Relaxed structures: Fm-3m YP(100) on Pmmn CuTe(001)

4 cells of YP(100) on 5 of CuTe(001), with [011] along [010]; the film is strained by −0.4% and −0.6% in the plane and +0.3% along its normal. The learned potential PET-MAD placed the film on the substrate, for up to three pairs of terminations. DFT then relaxed up to 6 Å on each side of the interface, with the rest of the substrate held and the rest of the film rigid, and the same atoms of each slab alone.

The interface (20 Cu, 20 P, 20 Te and 20 Y atoms), relaxed in r2SCAN+rVV10:
80
Lattice="0 3.9844 0 -15.9743 0 0 0 0 38.4" pbc="T T F"
Te -14.379 3.971 6.583
Te -11.184 3.971 6.583
Te -7.989 3.971 6.583
Te -4.795 3.971 6.583
Te -1.6 3.971 6.583
Cu -14.375 1.978 8.246
Cu -11.181 1.978 8.246
Cu -7.986 1.978 8.246
Cu -4.791 1.978 8.246
Cu -1.596 1.978 8.246
Cu -15.969 3.976 8.764
Cu -12.774 3.976 8.764
Cu -9.579 3.976 8.764
Cu -6.384 3.976 8.764
Cu -3.189 3.976 8.764
Te -12.782 1.985 10.418
Te -9.587 1.985 10.418
Te -6.392 1.985 10.418
Te -3.198 1.985 10.418
Te -0.003 1.985 10.418
Te -14.384 0.003 13.436
Te -11.219 0.003 13.488
Te -1.572 0.003 13.491
Te -8.023 0.002 13.586
Te -4.77 0.002 13.585
Cu -14.38 1.996 15.077
Cu -11.284 1.995 15.114
Cu -1.514 1.995 15.117
Cu -8.037 1.994 15.209
Cu -4.756 1.994 15.21
Cu -15.912 0.003 15.662
Cu -12.851 0.003 15.663
Cu -9.688 0.002 15.688
Cu -6.395 0.001 15.703
Cu -3.108 0.002 15.689
Te -15.938 1.996 17.307
Te -12.828 1.996 17.309
Te -9.682 1.995 17.32
Te -6.398 1.993 17.325
Te -3.11 1.995 17.321
P -12.371 0.017 20.535
P -8.378 0.017 20.542
P -4.402 0.017 20.542
P -0.409 0.017 20.535
Y -14.377 2.01 20.565
Y -10.369 2.01 20.588
Y -6.39 2.01 20.6
Y -2.41 2.01 20.588
Y -12.38 0.019 23.363
Y -8.386 0.019 23.368
Y -4.393 0.019 23.368
Y -0.399 0.019 23.363
P -14.377 2.011 23.374
P -10.383 2.011 23.39
P -6.389 2.011 23.4
P -2.396 2.011 23.389
P -12.38 0.019 26.219
P -8.386 0.019 26.219
P -4.393 0.019 26.219
P -0.399 0.019 26.219
Y -14.377 2.011 26.219
Y -10.383 2.011 26.219
Y -6.389 2.011 26.219
Y -2.396 2.011 26.219
P -14.38 2.013 29.04
P -10.386 2.013 29.04
P -6.393 2.013 29.04
P -2.399 2.013 29.04
Y -12.38 0.021 29.066
Y -8.387 0.021 29.066
Y -4.393 0.021 29.066
Y -0.4 0.021 29.066
Y -14.377 2.015 31.797
Y -10.383 2.015 31.797
Y -6.39 2.015 31.797
Y -2.396 2.015 31.797
P -12.38 0.023 31.916
P -8.386 0.023 31.916
P -4.393 0.023 31.916
P -0.399 0.023 31.916

The strained slab of Fm-3m YP(100) alone (20 P and 20 Y atoms), relaxed in r2SCAN+rVV10:
40
Lattice="0 3.9844 0 -15.9743 0 0 0 0 25.6" pbc="T T F"
P -12.376 0.032 7.102
P -8.382 0.032 7.102
P -4.388 0.032 7.102
P -0.395 0.032 7.102
Y -14.373 2.025 7.221
Y -10.379 2.025 7.221
Y -6.386 2.025 7.221
Y -2.392 2.025 7.221
Y -12.377 0.03 9.953
Y -8.383 0.03 9.953
Y -4.389 0.03 9.953
Y -0.396 0.03 9.953
P -14.376 2.023 9.978
P -10.382 2.023 9.978
P -6.388 2.023 9.978
P -2.395 2.023 9.978
P -12.374 0.029 12.8
P -8.38 0.029 12.8
P -4.387 0.029 12.8
P -0.393 0.029 12.8
Y -14.371 2.021 12.8
Y -10.377 2.021 12.8
Y -6.383 2.021 12.8
Y -2.39 2.021 12.8
Y -12.375 0.031 15.647
Y -8.381 0.031 15.647
Y -4.388 0.031 15.647
Y -0.394 0.031 15.647
P -14.374 2.023 15.621
P -10.38 2.023 15.621
P -6.387 2.023 15.621
P -2.393 2.023 15.621
Y -14.371 2.026 18.379
Y -10.378 2.026 18.379
Y -6.384 2.026 18.379
Y -2.39 2.026 18.379
P -12.374 0.033 18.498
P -8.38 0.033 18.498
P -4.387 0.033 18.498
P -0.393 0.033 18.498
